Relaxed point defects in Sc2Si2O7 (Fd-3m)

Each is one defect in a periodic cell, named by the atoms that it adds and removes. Nearby atoms may have rearranged, and its site needn't be the most stable one. Unless it was free, the lattice is the bulk crystal's, which may come from another functional.

One interstitial Ni atom (NiO112Sc32Si32), relaxed in r2SCAN:
177
Lattice="-9.2863 0 9.2863 0 9.2863 9.2863 -9.2863 9.2863 0" pbc="T T T"
O -1.64 1.157 1.153
O -3.488 3.004 1.153
O -6.282 5.801 1.156
O -8.128 7.649 1.157
Si -6.945 4.668 2.326
Si -9.262 6.986 2.326
O -3.478 1.166 2.999
O -8.108 5.823 3.019
O -3.956 3.489 3.469
O -1.155 3.49 3.479
O -5.782 5.345 3.479
O -8.585 8.148 3.479
O -5.799 8.132 3.475
O -10.442 9.975 3.469
O -3.47 5.807 3.95
O -8.124 10.461 3.951
Sc -2.317 2.327 4.634
Si -4.625 4.652 4.636
Sc -6.949 6.982 4.649
Si -9.279 9.305 4.636
Si -6.918 2.327 4.684
Si -11.603 7.012 4.682
Sc -9.258 4.673 4.753
O -10.448 8.16 5.35
O -5.77 3.482 5.35
O -6.266 1.16 5.819
O -8.102 3.018 5.828
O -3.458 3.971 5.768
O -10.913 5.829 5.827
O -5.315 5.807 5.801
O -1.632 5.811 5.796
O -12.771 7.664 5.818
O -3.479 7.652 5.802
O -8.124 8.616 5.801
O -12.766 10.451 5.784
O -9.96 10.472 5.77
O -6.279 10.452 5.803
O -8.12 12.299 5.797
O -8.083 5.848 5.852
O -5.804 8.126 6.277
O -10.434 12.783 6.278
Sc -4.655 2.316 6.944
Si -2.321 4.653 6.941
Sc -11.616 9.275 6.944
Si -9.278 11.61 6.942
Si -9.278 2.325 6.977
Si -11.606 4.652 6.977
Sc -6.933 4.671 6.997
Sc -9.259 6.999 6.998
Si -4.644 6.967 6.96
Si -6.964 9.287 6.962
Sc -6.969 13.928 6.969
Sc -9.29 16.247 6.97
O -8.13 1.156 7.65
O -12.775 5.801 7.649
O -3.482 5.804 7.645
O -8.127 10.449 7.646
O -8.596 3.48 8.143
O -5.802 3.47 8.133
O -10.451 5.335 8.142
O -5.807 6.279 8.121
O -13.263 8.104 8.127
O -10.461 8.13 8.133
O -7.651 8.123 8.121
O -3.96 8.124 8.126
O -1.169 8.128 8.123
O -15.113 9.954 8.128
O -5.807 9.971 8.126
O -10.468 10.885 8.053
O -12.334 12.749 8.052
O -8.58 12.766 8.111
O -5.804 12.762 8.124
O -10.45 14.638 8.11
O -12.799 10.418 8.531
O -8.127 5.803 8.61
O -3.484 10.447 8.597
O -8.138 15.079 8.616
Si -11.638 11.581 9.147
Sc -2.35 6.953 9.247
Sc -6.98 2.309 9.273
Si -9.29 4.641 9.296
Sc -11.621 6.951 9.273
Si -6.969 6.961 9.278
Si -13.952 9.264 9.275
Sc -9.345 9.315 9.319
Si -4.637 9.293 9.284
Sc -0.018 9.282 9.295
Sc -6.982 11.587 9.251
Si -2.323 11.608 9.283
Sc -13.906 13.874 9.32
Si -9.31 13.908 9.277
Sc -4.647 13.913 9.293
Si -6.976 16.241 9.28
O -10.485 12.74 9.764
O -10.452 3.479 9.973
O -15.106 8.11 9.963
O -5.806 8.124 9.967
O -12.772 5.793 10.444
O -6.28 5.805 10.446
O -8.124 7.649 10.446
O -12.793 8.566 10.44
O -3.487 8.599 10.447
O -17.424 10.444 10.445
O -14.651 10.423 10.441
O -11.005 10.371 10.351
O -8.124 10.437 10.449
O -5.331 10.442 10.448
O -12.848 12.212 10.351
O -12.779 15.093 10.448
O -8.134 3.96 10.456
O -9.97 5.798 10.456
O -8.145 13.238 10.479
O -9.976 15.073 10.479
O -10.451 8.108 10.914
O -15.11 12.764 10.915
O -5.809 12.769 10.921
O -10.446 17.409 10.921
Sc -9.285 2.325 11.606
Sc -11.605 4.646 11.606
Si -6.97 4.647 11.609
Sc -13.929 6.966 11.6
Si -9.283 6.961 11.609
Sc -4.681 6.968 11.575
Si -11.621 9.243 11.599
Sc -6.957 9.243 11.565
Sc -16.25 9.287 11.6
Si -2.32 9.286 11.604
Si -13.974 11.595 11.599
Si -4.644 11.61 11.604
Ni -11.221 11.994 11.56
Sc -8.99 11.664 11.786
Sc -11.545 14.227 11.778
O -8.122 5.809 12.295
O -12.818 10.399 12.266
O -10.438 6.286 12.772
O -12.294 8.111 12.765
O -8.587 8.129 12.764
O -5.803 8.127 12.765
O -10.435 9.931 12.751
O -15.106 10.922 12.765
O -5.788 10.927 12.781
O -16.932 12.779 12.773
O -13.287 12.779 12.752
O -7.568 12.81 12.827
O -15.087 14.629 12.764
O -10.406 15.649 12.826
O -12.29 17.428 12.78
O -10.35 12.868 12.876
O -8.093 10.454 13.283
O -12.762 15.123 13.279
Sc -9.28 4.65 13.925
Si -11.604 6.965 13.929
Sc -13.915 9.301 13.91
Si -9.29 9.281 13.927
Sc -4.636 9.297 13.906
Si -16.252 11.613 13.929
Si -13.936 13.926 13.927
Sc -16.247 16.259 13.938
Sc -11.579 11.643 13.968
O -10.445 8.126 14.619
O -15.091 12.772 14.62
O -8.127 8.603 15.088
O -12.771 10.446 15.091
O -9.964 10.46 15.084
O -12.756 13.253 15.082
O -17.409 15.094 15.093
O -14.613 15.09 15.087
O -10.426 12.791 15.6
O -15.099 17.404 15.562
Sc -11.603 9.293 16.238
Sc -13.927 11.609 16.241
Si -13.942 16.245 16.253
Si -16.259 18.561 16.254
O -10.448 10.923 17.41
O -12.294 12.77 17.41
O -15.105 15.552 17.405
O -16.951 17.398 17.405

One interstitial Fe atom (FeO56Sc16Si16, charge +2, atomic moments summing to 3.9 μB), loosely relaxed in r2SCAN:
89
Lattice="0 9.2863 0 -9.2863 0 0 0 0 9.2863" pbc="T T T"
Sc -6.958 2.328 0.047
Si -2.337 2.366 0.015
Si -6.92 6.95 0.015
O -1.176 3.553 0.651
O -5.735 8.108 0.661
O -3.418 5.847 1.123
O -0.608 5.874 1.09
O -3.417 8.666 1.096
O -5.334 1.128 1.166
O -8.123 1.161 1.189
O -1.637 1.232 1.185
O -3.536 3.056 1.221
O -8.167 3.95 1.163
O -6.245 5.748 1.213
O -8.054 7.653 1.184
O -1.11 8.178 1.602
O -5.916 3.377 1.748
Fe -4.565 4.726 2.236
Sc -1.946 4.78 2.184
Sc -4.512 7.289 2.201
Si -2.276 0.032 2.308
Si -9.25 7.019 2.307
Si -4.683 2.185 2.364
Sc -0.013 2.248 2.395
Si -7.116 4.603 2.358
Sc -7.021 9.268 2.38
O -3.484 1.127 3.012
O -8.164 5.803 3.011
O -1.173 6.31 3.413
O -2.98 8.112 3.419
O -1.159 0.688 3.493
O -5.843 1.554 3.519
O -7.733 3.444 3.518
O -1.194 3.486 3.478
O -8.594 8.129 3.492
O -5.8 8.09 3.481
O -4.08 3.369 3.592
O -5.919 5.213 3.585
O -3.538 5.743 3.901
O -8.15 1.137 3.987
Sc -2.384 2.323 4.618
Sc -6.964 6.903 4.618
Si -2.336 6.95 4.598
Si -6.994 2.29 4.674
Sc -0.027 4.572 4.728
Sc -4.711 9.261 4.72
Si -0.016 9.267 4.668
Si -4.684 4.598 4.775
O -1.176 8.108 5.308
O -5.844 3.444 5.407
O -1.645 5.774 5.729
O -3.508 7.641 5.733
O -6.308 1.137 5.828
O -0.704 1.141 5.824
O -3.507 1.159 5.802
O -8.151 2.976 5.826
O -3.489 3.949 5.838
O -8.126 5.777 5.802
O -5.335 5.798 5.832
O -8.144 8.582 5.825
O -1.159 3.474 6.279
O -5.81 8.127 6.278
Sc -2.284 0.039 6.926
Si -2.281 4.654 6.93
Sc -9.237 7 6.936
Si -4.633 7.005 6.929
Sc -4.69 2.264 6.988
Si -0.016 2.299 6.983
Sc -7.019 4.589 6.981
Si -6.984 9.27 6.984
O -3.421 5.866 7.588
O -8.142 1.143 7.67
O -5.81 0.689 8.125
O -1.177 1.657 8.142
O -8.595 3.476 8.119
O -2.987 3.542 8.137
O -1.118 5.365 8.076
O -5.74 6.3 8.139
O -7.628 8.109 8.141
O -3.921 8.168 8.08
O -1.119 8.166 8.085
O -5.802 3.482 8.157
O -3.504 1.227 8.607
O -8.058 5.783 8.599
Sc -4.524 4.763 8.977
Si -4.63 0.033 9.243
Si -9.25 4.656 9.232
Sc -2.277 7.026 9.199
Sc -9.257 0.036 9.264

One interstitial Fe atom (FeO56Sc16Si16, charge +4, atomic moments summing to 1.9 μB), loosely relaxed in r2SCAN:
89
Lattice="0 9.2863 0 -9.2863 0 0 0 0 9.2863" pbc="T T T"
O -1.247 3.553 0.673
O -5.733 8.038 0.673
O -0.648 5.86 1.127
O -3.425 8.636 1.127
O -8.139 1.147 1.171
O -5.363 1.067 1.201
O -1.676 1.253 1.183
O -3.747 3.139 1.18
O -8.218 3.923 1.201
O -6.145 5.537 1.179
O -3.518 5.765 1.166
O -8.03 7.607 1.185
O -1.099 8.186 1.603
O -5.987 3.297 1.866
Fe -4.745 4.536 2.083
Si -2.275 0.043 2.31
Sc -2.041 4.799 2.29
Si -9.241 7.011 2.311
Sc -4.487 7.241 2.29
Si -4.71 2.1 2.38
Sc -0.036 2.27 2.355
Si -7.183 4.577 2.379
Sc -7.015 9.245 2.35
O -3.461 1.169 3.018
O -8.116 5.824 3.019
O -1.144 6.323 3.438
O -2.962 8.139 3.437
O -1.147 0.697 3.488
O -4.061 3.506 3.452
O -1.18 3.493 3.495
O -5.777 5.226 3.451
O -8.588 8.139 3.488
O -5.793 8.104 3.495
O -5.808 1.554 3.569
O -7.729 3.477 3.568
O -3.489 5.794 3.922
O -8.128 1.158 3.982
Si -9.281 0.005 4.65
Si -2.311 6.974 4.613
Sc -4.687 0.007 4.708
Si -6.979 2.306 4.694
Sc -2.219 2.275 4.713
Sc -9.279 4.6 4.709
Sc -7.011 7.067 4.713
Si -4.632 4.653 4.762
O -1.156 8.13 5.321
O -5.805 3.481 5.357
O -3.479 1.169 5.813
O -0.682 1.162 5.811
O -3.45 3.953 5.786
O -8.117 5.807 5.814
O -5.332 5.835 5.786
O -1.606 5.804 5.751
O -3.482 7.679 5.75
O -8.124 8.604 5.811
O -6.29 1.17 5.858
O -8.116 2.996 5.858
O -1.134 3.48 6.274
O -5.806 8.152 6.273
Si -2.256 4.66 6.908
Si -4.626 7.03 6.907
Sc -0.025 6.972 6.928
Sc -2.315 9.255 6.922
Sc -4.687 2.261 6.98
Si -0.003 2.312 6.984
Sc -7.023 4.597 6.979
Si -6.974 9.283 6.985
O -3.407 5.879 7.543
O -8.135 1.151 7.668
O -1.164 1.64 8.127
O -2.975 3.53 8.097
O -1.116 5.36 8.088
O -5.756 6.312 8.096
O -7.648 8.122 8.127
O -1.154 8.132 8.117
O -3.926 8.17 8.087
O -5.821 0.675 8.152
O -8.611 3.465 8.152
O -5.807 3.478 8.157
O -3.525 1.243 8.646
O -8.044 5.762 8.646
Sc -4.496 4.793 8.83
Sc -7.024 2.261 9.21
Si -2.3 2.347 9.233
Si -6.94 6.988 9.232
Sc -9.283 0.017 9.259
Si -4.632 0.002 9.266
Si -9.283 4.653 9.265
Sc -2.273 7.011 9.283

One interstitial Fe atom (FeO56Sc16Si16, atomic moments summing to 2 μB), loosely relaxed in r2SCAN:
89
Lattice="0 9.2863 0 -9.2863 0 0 0 0 9.2863" pbc="T T T"
Si -2.335 2.347 0.03
Sc -6.959 2.378 0.062
O -5.789 8.136 0.647
O -1.131 3.508 0.668
O -8.119 3.962 1.142
O -3.332 5.875 1.088
O -0.571 5.878 1.084
O -3.45 8.644 1.103
O -5.349 1.138 1.159
O -8.126 1.173 1.174
O -1.628 1.181 1.178
O -3.483 2.948 1.247
O -6.343 5.817 1.152
O -8.101 7.696 1.154
O -1.143 8.144 1.619
O -5.838 3.439 1.697
Fe -4.265 4.715 2.246
Sc -1.939 4.755 2.199
Sc -4.633 7.096 2.182
Si -7.02 4.646 2.323
Si -9.25 7.009 2.304
Sc -6.982 9.272 2.332
Si -2.314 9.271 2.312
Si -4.672 2.2 2.359
Sc -0.034 2.231 2.388
O -3.513 1.08 3.025
O -8.127 5.817 3.008
O -3.004 8.073 3.439
O -1.178 0.666 3.488
O -5.868 1.57 3.484
O -7.689 3.472 3.492
O -1.172 3.451 3.512
O -5.835 5.27 3.522
O -1.134 6.293 3.453
O -8.597 8.139 3.478
O -5.823 8.113 3.482
O -4.088 3.3 3.666
O -8.171 1.161 3.975
O -3.483 5.719 4.017
Sc -6.958 6.939 4.619
Si -2.335 6.93 4.617
Si -6.998 2.307 4.655
Sc -2.405 2.361 4.654
Sc -0.007 4.589 4.694
Sc -4.649 9.236 4.65
Si -0.023 9.273 4.656
Si -4.675 4.61 4.761
O -1.177 8.107 5.308
O -5.868 3.48 5.393
O -0.712 1.138 5.824
O -6.311 1.159 5.811
O -3.52 1.153 5.81
O -8.17 2.992 5.801
O -8.124 5.79 5.791
O -5.35 5.805 5.829
O -1.625 5.787 5.783
O -3.497 7.652 5.763
O -8.142 8.591 5.803
O -3.511 3.939 5.879
O -1.184 3.47 6.292
O -5.81 8.133 6.267
Sc -2.301 0.029 6.932
Sc -9.281 6.967 6.933
Si -4.64 6.996 6.943
Si -6.982 0.001 6.96
Sc -4.689 2.28 7.008
Si -0.022 2.307 6.974
Sc -6.987 4.622 6.973
Si -2.314 4.651 6.981
O -3.447 5.863 7.604
O -8.147 1.154 7.653
O -5.809 0.693 8.112
O -1.176 1.654 8.142
O -8.596 3.483 8.111
O -5.824 3.481 8.138
O -1.135 5.345 8.1
O -5.785 6.317 8.117
O -7.646 8.132 8.119
O -3.947 8.167 8.084
O -1.118 8.172 8.075
O -2.999 3.531 8.181
O -3.5 1.202 8.6
O -8.099 5.809 8.553
Sc -4.617 4.778 9.14
Si -9.248 4.658 9.241
Sc -2.307 7.045 9.226
Sc -9.26 0.034 9.255
Si -4.641 0.022 9.254
Si -6.964 6.976 9.272

One interstitial Fe atom (FeO56Sc16Si16, charge +1, atomic moments summing to 2.9 μB), loosely relaxed in r2SCAN:
89
Lattice="0 9.2863 0 -9.2863 0 0 0 0 9.2863" pbc="T T T"
Si -2.33 2.364 0.024
Si -6.923 6.954 0.024
Sc -6.956 2.348 0.052
O -1.171 3.545 0.663
O -5.743 8.117 0.676
O -3.393 5.891 1.086
O -0.615 5.872 1.104
O -3.41 8.67 1.106
O -5.328 1.122 1.18
O -8.116 1.169 1.193
O -1.62 1.219 1.184
O -3.518 3.021 1.213
O -8.159 3.956 1.173
O -6.263 5.758 1.202
O -8.062 7.659 1.186
O -1.107 8.177 1.616
O -5.906 3.377 1.739
Fe -4.517 4.772 2.206
Sc -2.039 4.762 2.205
Sc -4.502 7.246 2.223
Si -2.274 0.031 2.318
Si -9.254 7.007 2.314
Si -4.671 2.212 2.359
Sc -9.282 2.273 2.399
Si -7.073 4.611 2.357
Sc -6.99 9.266 2.353
O -3.475 1.136 3.019
O -8.151 5.805 3.014
O -1.165 6.304 3.435
O -2.97 8.118 3.434
O -1.15 0.694 3.497
O -5.828 1.57 3.526
O -7.717 3.453 3.52
O -1.182 3.484 3.49
O -8.588 8.127 3.499
O -5.797 8.104 3.491
O -4.052 3.382 3.596
O -5.908 5.235 3.595
O -8.138 1.145 3.991
O -3.524 5.771 3.954
Sc -2.392 2.335 4.609
Sc -6.962 6.901 4.601
Si -2.329 6.955 4.613
Si -6.984 2.301 4.678
Sc -0.034 4.598 4.718
Sc -4.719 9.277 4.726
Si -0.003 9.275 4.67
Si -4.672 4.619 4.765
O -1.167 8.118 5.316
O -5.833 3.457 5.406
O -6.301 1.146 5.833
O -0.693 1.147 5.83
O -3.502 1.167 5.809
O -8.141 2.988 5.831
O -3.485 3.957 5.846
O -8.119 5.785 5.805
O -5.33 5.804 5.849
O -1.631 5.787 5.753
O -3.493 7.66 5.758
O -8.135 8.592 5.832
O -1.152 3.484 6.286
O -5.799 8.139 6.288
Sc -2.279 0.024 6.913
Si -2.279 4.661 6.944
Si -4.627 7.01 6.945
Sc -4.656 2.289 7.01
Si -0.01 2.309 6.987
Sc -6.999 4.6 6.977
Sc -9.215 7.003 6.96
Si -6.975 9.28 6.992
O -3.416 5.871 7.595
O -8.135 1.153 7.676
O -5.802 0.696 8.135
O -1.169 1.663 8.146
O -8.59 3.482 8.131
O -2.987 3.538 8.141
O -1.116 5.363 8.09
O -5.747 6.31 8.143
O -7.621 8.117 8.147
O -3.923 8.171 8.093
O -1.105 8.179 8.085
O -5.801 3.488 8.157
O -3.496 1.223 8.609
O -8.069 5.796 8.6
Sc -4.532 4.774 9.026
Sc -2.26 7.028 9.217
Si -4.623 0.031 9.256
Sc -9.27 0.054 9.279
Si -9.256 4.661 9.253

One interstitial Fe atom (FeO56Sc16Si16, charge +3, atomic moments summing to 4.8 μB), loosely relaxed in r2SCAN:
89
Lattice="0 9.2863 0 -9.2863 0 0 0 0 9.2863" pbc="T T T"
Sc -6.97 2.323 0.025
Si -2.319 2.381 0.015
Si -6.905 6.963 0.012
O -1.165 3.563 0.662
O -5.724 8.119 0.656
O -0.602 5.885 1.093
O -3.403 8.683 1.091
O -5.329 1.137 1.166
O -8.119 1.166 1.195
O -1.644 1.258 1.2
O -3.552 3.107 1.243
O -8.15 3.955 1.17
O -6.178 5.739 1.249
O -3.461 5.824 1.155
O -8.035 7.649 1.192
O -1.098 8.188 1.603
O -5.899 3.388 1.781
Sc -1.926 4.787 2.196
Sc -4.508 7.358 2.185
Si -2.263 0.049 2.31
Fe -4.579 4.705 2.278
Si -9.239 7.024 2.313
Si -4.687 2.161 2.377
Sc -0.023 2.258 2.386
Si -7.124 4.601 2.379
Sc -7.029 9.283 2.409
O -3.479 1.134 3.021
O -8.15 5.811 3.02
O -1.17 6.32 3.414
O -2.973 8.119 3.414
O -1.154 0.694 3.5
O -5.843 1.557 3.528
O -7.729 3.447 3.533
O -1.195 3.492 3.486
O -8.591 8.136 3.498
O -5.794 8.09 3.484
O -4.091 3.381 3.594
O -5.902 5.195 3.596
O -3.552 5.728 3.87
O -8.148 1.143 3.993
Si -2.324 6.964 4.597
Si -6.996 2.289 4.686
Sc -2.339 2.315 4.652
Sc -0.01 4.568 4.727
Sc -6.971 6.948 4.652
Sc -4.687 9.251 4.722
Si -0.014 9.276 4.674
Si -4.685 4.598 4.819
O -1.171 8.114 5.313
O -5.839 3.442 5.419
O -1.641 5.782 5.725
O -3.512 7.635 5.716
O -6.302 1.139 5.834
O -3.503 1.164 5.812
O -0.701 1.151 5.83
O -8.143 2.984 5.837
O -3.477 3.953 5.845
O -8.122 5.784 5.811
O -5.333 5.802 5.847
O -8.138 8.585 5.826
O -1.149 3.48 6.284
O -5.807 8.132 6.282
Si -2.262 4.662 6.931
Sc -9.275 7.004 6.91
Si -4.62 7.021 6.929
Sc -2.283 0.079 6.978
Sc -4.723 2.253 6.978
Si -0.007 2.306 6.99
Sc -7.024 4.597 7.001
Si -6.98 9.272 6.986
O -3.4 5.883 7.583
O -8.134 1.148 7.679
O -5.806 0.696 8.125
O -1.17 1.664 8.147
O -8.589 3.478 8.13
O -1.097 5.377 8.076
O -5.721 6.315 8.148
O -7.622 8.115 8.146
O -3.909 8.187 8.075
O -1.12 8.167 8.099
O -5.793 3.491 8.17
O -2.962 3.565 8.151
O -3.501 1.252 8.616
O -8.025 5.777 8.624
Sc -4.497 4.776 8.909
Si -4.623 0.049 9.238
Si -9.234 4.666 9.241
Sc -2.255 7.031 9.224
Sc -9.216 0.007 9.265

One interstitial Co atom (CoO56Sc16Si16, charge +3), loosely relaxed in r2SCAN:
89
Lattice="0 9.2863 0 -9.2863 0 0 0 0 9.2863" pbc="T T T"
Si -2.293 2.354 0.029
Sc -0.008 9.274 0.008
O -5.782 8.151 0.635
O -1.096 3.51 0.676
O -8.139 1.171 1.146
O -5.347 1.171 1.142
O -8.057 3.955 1.117
O -6.269 5.829 1.134
O -0.562 5.856 1.107
O -3.471 8.619 1.108
O -1.655 1.188 1.189
O -3.505 5.788 1.176
O -8.093 7.69 1.15
O -3.401 3.056 1.441
O -1.143 8.135 1.616
O -5.677 3.55 1.685
Sc -1.877 4.781 2.181
Sc -4.681 7.186 2.161
Si -7.012 4.668 2.296
Si -9.219 7.016 2.307
Si -2.317 9.257 2.317
Sc -7.018 0.025 2.351
Si -4.683 2.125 2.378
Sc -0.009 2.262 2.36
Co -4.293 4.523 2.441
O -3.537 1.04 3.042
O -8.058 5.846 3.008
O -5.677 5.279 3.413
O -3.009 8.003 3.407
O -1.202 0.666 3.497
O -5.9 1.562 3.463
O -7.634 3.497 3.467
O -1.17 3.472 3.492
O -1.096 6.287 3.453
O -5.83 8.121 3.469
O -8.599 8.157 3.478
O -4.195 3.271 3.693
O -3.4 5.523 3.908
O -8.192 1.184 3.959
Si -0.034 0 4.647
Si -7.01 2.316 4.648
Si -2.293 6.934 4.609
Sc -2.284 2.282 4.685
Sc -0.006 4.605 4.699
Sc -7.043 7.084 4.688
Sc -4.664 9.242 4.678
Si -4.683 4.585 4.839
O -1.177 8.113 5.312
O -5.901 3.501 5.401
O -3.512 7.604 5.718
O -3.502 1.149 5.815
O -6.308 1.166 5.797
O -0.721 1.151 5.813
O -8.191 3.004 5.78
O -8.138 5.818 5.792
O -5.346 5.823 5.792
O -1.654 5.775 5.775
O -8.142 8.612 5.792
O -3.536 3.921 5.923
O -1.202 3.466 6.298
O -5.818 8.142 6.262
Sc -2.299 0.01 6.942
Sc -7.017 4.611 6.937
Si -4.643 7.005 6.92
Si -6.983 0.013 6.951
Sc -4.659 2.286 7.013
Si -0.035 2.316 6.964
Si -2.317 4.648 6.993
Sc -0.006 6.952 6.98
O -8.142 1.172 7.637
O -3.47 5.855 7.63
O -5.818 0.703 8.107
O -1.176 1.65 8.137
O -8.598 3.485 8.092
O -5.829 3.494 8.13
O -1.142 5.348 8.115
O -5.782 6.329 8.099
O -7.657 8.141 8.109
O -1.168 8.132 8.118
O -3.941 8.185 8.065
O -3.009 3.557 8.246
O -3.513 1.247 8.649
O -8.093 5.814 8.56
Sc -4.681 4.804 9.064
Si -4.643 0.044 9.245
Sc -7.044 2.276 9.167
Si -9.218 4.655 9.234
Sc -2.347 7.013 9.238
Si -6.965 6.993 9.258

One interstitial Co atom (CoO56Sc16Si16, charge +1, atomic moments summing to 2 μB), loosely relaxed in r2SCAN:
89
Lattice="0 9.2863 0 -9.2863 0 0 0 0 9.2863" pbc="T T T"
Si -2.356 2.351 0.01
Si -6.934 6.927 0.01
Sc -6.974 2.356 0.075
O -1.226 3.542 0.679
O -5.75 8.063 0.686
O -3.421 5.865 1.08
O -0.649 5.854 1.131
O -3.434 8.633 1.136
O -5.346 1.077 1.194
O -8.133 1.153 1.193
O -1.647 1.213 1.181
O -3.592 2.987 1.15
O -8.203 3.942 1.191
O -6.3 5.696 1.151
O -8.075 7.639 1.179
O -1.121 8.167 1.618
O -6 3.288 1.78
Co -4.622 4.66 1.974
Si -2.287 0.029 2.32
Sc -2.131 4.778 2.284
Si -9.259 6.999 2.317
Sc -4.51 7.138 2.302
Sc -6.987 9.246 2.338
Si -4.688 2.191 2.355
Sc -0.036 2.271 2.371
Si -7.092 4.604 2.359
O -3.48 1.142 3.022
O -8.147 5.806 3.022
O -1.159 6.312 3.449
O -1.149 0.694 3.488
O -4.014 3.448 3.501
O -1.177 3.496 3.49
O -5.833 5.275 3.497
O -8.588 8.133 3.489
O -5.792 8.109 3.491
O -2.977 8.132 3.454
O -5.806 1.565 3.551
O -7.72 3.48 3.551
O -8.133 1.157 3.988
O -3.478 5.813 3.979
Sc -2.372 2.366 4.64
Sc -6.954 6.951 4.643
Si -2.312 6.972 4.634
Si -9.284 -0.001 4.661
Si -6.976 2.307 4.678
Sc -9.283 4.608 4.685
Si -4.647 4.644 4.696
Sc -4.67 9.282 4.68
O -1.158 8.13 5.318
O -5.813 3.473 5.365
O -3.493 1.174 5.805
O -0.691 1.155 5.823
O -8.123 2.99 5.85
O -3.462 3.966 5.79
O -8.111 5.792 5.804
O -5.324 5.818 5.799
O -1.599 5.806 5.77
O -3.48 7.685 5.772
O -8.124 8.588 5.818
O -6.297 1.161 5.852
O -1.144 3.482 6.272
O -5.801 8.14 6.274
Sc -2.287 0.031 6.934
Si -2.273 4.655 6.92
Si -4.629 7.012 6.923
Sc -4.708 2.234 6.996
Si -0.01 2.306 6.989
Sc -7.015 4.588 6.967
Sc -9.256 6.965 6.959
Si -6.979 9.272 6.99
O -3.415 5.868 7.548
O -8.146 1.138 7.676
O -5.813 0.67 8.145
O -1.179 1.656 8.142
O -8.61 3.468 8.148
O -5.812 3.473 8.148
O -2.994 3.518 8.098
O -1.137 5.348 8.099
O -5.763 6.29 8.102
O -7.628 8.105 8.143
O -3.935 8.143 8.108
O -1.121 8.161 8.092
O -3.504 1.187 8.601
O -8.099 5.784 8.597
Sc -4.503 4.774 8.908
Sc -9.253 0.03 9.258
Si -0.01 4.649 9.271
Sc -2.268 7.047 9.268
Si -4.638 9.276 9.274

One interstitial Co atom (CoO56Sc16Si16, charge -1), loosely relaxed in r2SCAN:
89
Lattice="0 9.2863 0 -9.2863 0 0 0 0 9.2863" pbc="T T T"
Sc -0.091 0.007 0.048
Sc -4.639 4.552 0.048
O -1.213 3.444 0.387
O -5.826 8.103 0.671
O -8.142 1.134 1.14
O -5.367 1.128 1.145
O -1.737 1.089 1.058
O -3.557 2.909 1.058
O -6.288 5.792 1.145
O -3.509 5.788 1.138
O -8.136 7.642 1.145
O -3.513 8.562 1.142
O -8.157 3.952 1.183
O -0.689 5.776 1.182
O -5.831 3.474 1.614
O -1.168 8.103 1.612
Co -1.816 2.819 2.199
Si -4.685 2.309 2.301
Si -6.961 4.664 2.322
Si -9.266 6.97 2.321
Sc -4.668 6.963 2.284
Si -2.335 9.245 2.301
Sc -6.961 9.258 2.276
Sc -8.995 2.389 2.498
Sc -2.25 4.929 2.488
O -3.554 1.09 2.964
O -8.104 5.826 3.004
O -1.155 0.606 3.452
O -5.817 1.626 3.476
O -7.551 3.537 3.546
O -4.035 3.487 3.451
O -5.786 5.358 3.466
O -1.108 6.379 3.541
O -8.57 8.143 3.467
O -5.807 8.122 3.461
O -3.017 8.113 3.474
O -1.038 3.607 3.618
O -8.091 1.158 3.997
O -3.485 5.839 3.99
Sc -2.321 2.325 4.518
Sc -4.623 0.02 4.589
Si 0.001 0.003 4.627
Si -4.64 4.643 4.626
Sc -6.962 6.972 4.634
Si -6.929 2.323 4.674
Si -2.32 6.999 4.671
Sc -9.276 4.655 4.791
O -5.782 3.478 5.353
O -1.165 8.148 5.351
O -6.269 1.159 5.812
O -3.491 1.153 5.769
O -0.67 1.179 5.758
O -8.106 3.008 5.811
O -3.463 3.975 5.755
O -5.326 5.798 5.792
O -1.635 5.824 5.808
O -3.485 7.662 5.809
O -8.132 8.603 5.794
O -8.076 5.853 5.859
O -1.127 3.517 6.33
O -5.821 8.109 6.271
Sc -2.297 0.013 6.891
Si -9.284 2.316 6.939
Sc -4.635 2.337 6.899
Si -2.329 4.648 6.936
Sc -6.938 4.661 6.996
Sc -9.267 6.988 7.001
Si -4.662 6.956 6.95
Si -6.974 9.267 6.953
O -8.138 1.151 7.632
O -3.493 5.794 7.63
O -1.194 1.577 8.036
O -3.072 3.452 8.033
O -5.843 0.651 8.127
O -5.804 3.45 8.12
O -8.566 3.47 8.112
O -1.172 5.368 8.108
O -5.828 6.26 8.107
O -7.668 8.099 8.107
O -3.993 8.087 8.126
O -1.193 8.128 8.12
O -3.523 1.123 8.516
O -8.142 5.786 8.612
Si -2.367 2.282 9.126
Sc -7.007 2.267 9.212
Sc -2.384 6.927 9.206
Si -0.031 4.615 9.27
Si -6.983 6.946 9.27
Si -4.667 9.263 9.261
